Relaxed surfaces of Ni2TiIn (Fm-3m)

Miller indices refer to the conventional cell with roughly a = 6.0 Å. A slab's termination, or an adsorbate's site, needn't be the most stable one. Unless it was free, the lattice is the bulk crystal's, which may come from another functional.

A (110) slab (7 In, 14 Ni and 7 Ti atoms), relaxed in r2SCAN:
28
Lattice="4.2897 0 0 0 6.0665 0 0 0 27.5691" pbc="T T F"
In 0 3.033 7.113
Ti 0 0 7.43
Ni 2.145 1.486 7.522
Ni 2.145 4.58 7.522
Ni 0 1.535 9.39
Ti 2.145 3.033 9.432
Ni 0 4.531 9.39
In 2.145 0 9.597
Ti 0 0 11.645
In 0 3.033 11.602
Ni 2.145 1.547 11.685
Ni 2.145 4.52 11.685
In 2.145 0 13.785
Ni 0 1.511 13.785
Ti 2.145 3.033 13.785
Ni 0 4.556 13.785
Ti 0 0 15.924
Ni 2.145 1.547 15.884
Ni 2.145 4.52 15.884
In 0 3.033 15.967
In 2.145 0 17.972
Ti 2.145 3.033 18.137
Ni 0 1.535 18.179
Ni 0 4.531 18.179
Ni 2.145 1.486 20.047
Ni 2.145 4.58 20.047
Ti 0 0 20.139
In 0 3.033 20.456

A (331) slab (16 In, 32 Ni and 16 Ti atoms), relaxed in r2SCAN:
64
Lattice="4.2897 0 0 0 18.6984 0 0 0 25.8341" pbc="T T F"
Ti 0 0.009 7.61
In 0 15.69 7.819
In 2.145 6.245 7.906
Ni 2.145 17.262 7.921
Ni 0 7.591 8.037
Ni 0 4.865 8.55
Ni 2.145 14.319 8.593
Ti 2.145 3.461 8.82
Ti 0 12.87 8.846
Ni 0 2.102 9.012
In 0 9.907 9.107
Ni 2.145 11.484 9.253
In 2.145 0.613 9.426
Ni 2.145 8.364 9.713
Ni 0 17.671 9.712
Ti 0 6.874 10.117
Ti 2.145 16.253 10.12
Ni 0 14.795 10.403
Ni 2.145 5.394 10.508
In 0 3.945 10.914
In 2.145 13.336 10.956
Ni 0 11.726 11.097
Ni 2.145 2.497 11.235
Ti 2.145 10.316 11.438
Ti 0 0.973 11.503
Ni 0 8.924 11.656
Ni 2.145 18.224 11.867
In 2.145 7.463 12.233
In 0 16.751 12.196
Ni 0 5.999 12.552
Ni 2.145 15.355 12.589
Ti 2.145 4.458 12.937
Ti 0 13.749 12.898
Ni 0 2.851 13.245
Ni 2.145 12.207 13.282
In 2.145 1.455 13.638
In 0 10.743 13.601
Ni 0 18.681 13.967
Ni 2.145 9.282 14.178
Ti 2.145 17.233 14.331
Ti 0 7.891 14.396
Ni 0 15.71 14.599
Ni 2.145 6.48 14.737
In 0 4.87 14.878
In 2.145 14.262 14.92
Ni 0 12.813 15.326
Ni 2.145 3.411 15.431
Ti 0 1.953 15.714
Ti 2.145 11.333 15.717
Ni 2.145 0.535 16.122
Ni 0 9.842 16.121
In 0 17.593 16.408
Ni 0 6.722 16.581
In 2.145 8.299 16.728
Ni 2.145 16.105 16.822
Ti 2.145 5.336 16.988
Ti 0 14.745 17.015
Ni 0 3.887 17.241
Ni 2.145 13.341 17.285
Ni 2.145 10.616 17.797
Ni 0 0.944 17.913
In 0 11.961 17.928
In 2.145 2.517 18.016
Ti 2.145 18.197 18.224

A (111) slab (8 In, 16 Ni and 8 Ti atoms), relaxed in r2SCAN with the first 14 atoms held:
32
Lattice="4.2897 0 0 0 7.43 0 0 0 28.7101" pbc="T T F"
Ti 0 2.477 11.728
Ti 2.145 6.192 11.728
Ni 2.145 1.238 12.604
Ni 0 4.953 12.604
In 0 0 13.479
In 2.145 3.715 13.479
Ni 0 2.477 14.355
Ni 2.145 6.192 14.355
Ti 2.145 1.238 15.231
Ti 0 4.953 15.231
Ni 0 0 16.106
Ni 2.145 3.715 16.106
In 0 2.477 16.982
In 2.145 6.192 16.982
Ni 0 4.968 7.644
Ti 2.145 3.714 8.329
Ti 0 7.363 8.359
Ni 2.145 6.121 8.773
Ni 0 2.517 9.072
In 2.145 1.183 9.854
In 0 4.976 10.085
Ni 2.145 3.64 10.841
Ni 0 0.048 10.876
Ni 2.145 1.216 17.903
Ni 0 4.981 17.925
Ti 2.145 3.71 18.721
Ti 0 0.009 18.772
Ni 2.145 6.183 19.548
Ni 0 2.509 19.587
In 2.145 1.167 20.55
In 0 5.055 20.605
Ni 2.145 3.683 20.934

A (311) slab (14 In, 28 Ni and 14 Ti atoms), relaxed in r2SCAN:
56
Lattice="7.43 0 0 2.4767 8.2141 0 0 0 27.5039" pbc="T T F"
In 2.637 3.708 7.316
Ni 7.311 0.001 8.058
Ni 7.68 4.425 8.115
Ti 3.566 1.131 8.365
Ti 4.974 5.221 8.375
Ni 1.37 1.852 8.747
In 6.235 2.425 8.774
Ni 2.607 5.882 8.804
In 7.443 6.84 8.958
Ni 4.695 7.516 9.239
Ni 3.879 3.294 9.686
Ti 1.308 4.098 10.087
Ti 9.89 8.187 10.208
Ni 6.237 4.685 10.363
Ni 4.928 0.894 10.517
In 2.425 1.465 11.053
In 3.799 5.604 11.077
Ni 7.317 2.276 11.313
Ni 8.628 6.344 11.381
Ti 6.214 7.089 11.822
Ti 4.965 2.993 11.928
Ni 2.492 3.734 12.458
Ni 3.781 7.81 12.531
In 7.396 4.471 12.732
In 6.181 0.402 12.814
Ni 3.679 1.06 13.284
Ni 4.985 5.261 13.444
Ti 1.238 1.867 13.752
Ti 2.477 5.974 13.752
Ni 7.398 6.687 14.06
Ni 6.227 2.674 14.219
In 3.726 3.331 14.689
In 4.988 7.477 14.772
Ni 7.414 0 15.046
Ni 8.602 4.138 14.973
Ti 4.942 0.741 15.576
Ti 6.169 4.859 15.682
Ni 3.756 5.604 16.123
Ni 2.59 1.458 16.191
In 8.584 6.344 16.427
In 7.482 2.269 16.451
Ni 4.979 2.84 16.987
Ni 6.146 7.262 17.141
Ti 2.493 3.761 17.296
Ti 3.646 7.85 17.417
Ni 6.027 0.44 17.818
Ni 7.688 4.431 18.265
In 4.94 5.108 18.546
In 3.672 1.309 18.729
Ni 2.346 6.065 18.7
Ni 1.107 1.881 18.757
Ti 6.341 2.603 19.138
Ti 7.409 6.727 19.129
Ni 2.596 3.732 19.446
Ni 4.703 7.523 19.389
In 7.269 0.026 20.188
